Relaxed crystal structures

Ag4CuF5 (I4/m), relaxed in r2SCAN:
{"group": "I4/m", "cell": {"a": 8.691, "c": 3.724}, "sites": [["Ag", "8h", 0.1421, 0.405, 0], ["Cu", "2a", 0, 0, 0], ["F", "2b", 0, 0, 0.5], ["F", "8h", 0.1338, 0.8049, 0]]}

K2CuVTe4 (Fddd), relaxed in r2SCAN:
{"group": "Fddd", "origin": 2, "cell": {"a": 5.981, "b": 14.251, "c": 25.399}, "sites": [["K", "16g", 0.125, 0.125, 0.443], ["Cu", "8a", 0.125, 0.125, 0.125], ["V", "8b", 0.125, 0.125, 0.625], ["Te", "32h", 0.1143, 0.2729, 0.9326]]}

MnPd2Cu5 (Pbam), relaxed in r2SCAN:
{"group": "Pbam", "cell": {"a": 5.261, "b": 10.508, "c": 3.703}, "sites": [["Mn", "2a", 0, 0, 0], ["Pd", "4h", 0.2482, 0.375, 0.5], ["Cu", "2c", 0, 0.5, 0], ["Cu", "4g", 0.0016, 0.7485, 0], ["Cu", "4h", 0.2455, 0.6281, 0.5]]}

Zr4MnCu (P4/mcc), relaxed in r2SCAN:
{"group": "P4/mcc", "cell": {"a": 6.725, "c": 5.167}, "sites": [["Zr", "8m", 0.1601, 0.3414, 0], ["Mn", "2a", 0, 0, 0.25], ["Cu", "2c", 0.5, 0.5, 0.25]]}

Zr8MnCu (P-3m1), relaxed in r2SCAN:
{"group": "P-3m1", "cell": {"a": 3.234, "c": 24.282}, "sites": [["Mn", "1a", 0, 0, 0], ["Cu", "1b", 0, 0, 0.5], ["Zr", "2d", "1/3", "2/3", 0.0984], ["Zr", "2d", "1/3", "2/3", 0.7983], ["Zr", "2d", "1/3", "2/3", 0.3113], ["Zr", "2d", "1/3", "2/3", 0.5853]]}

Zr4MnCu (I422), relaxed in r2SCAN:
{"group": "I422", "cell": {"a": 6.712, "c": 5.229}, "sites": [["Mn", "2a", 0, 0, 0], ["Cu", "2b", 0, 0, 0.5], ["Zr", "8j", 0.1598, 0.6598, 0.25]]}
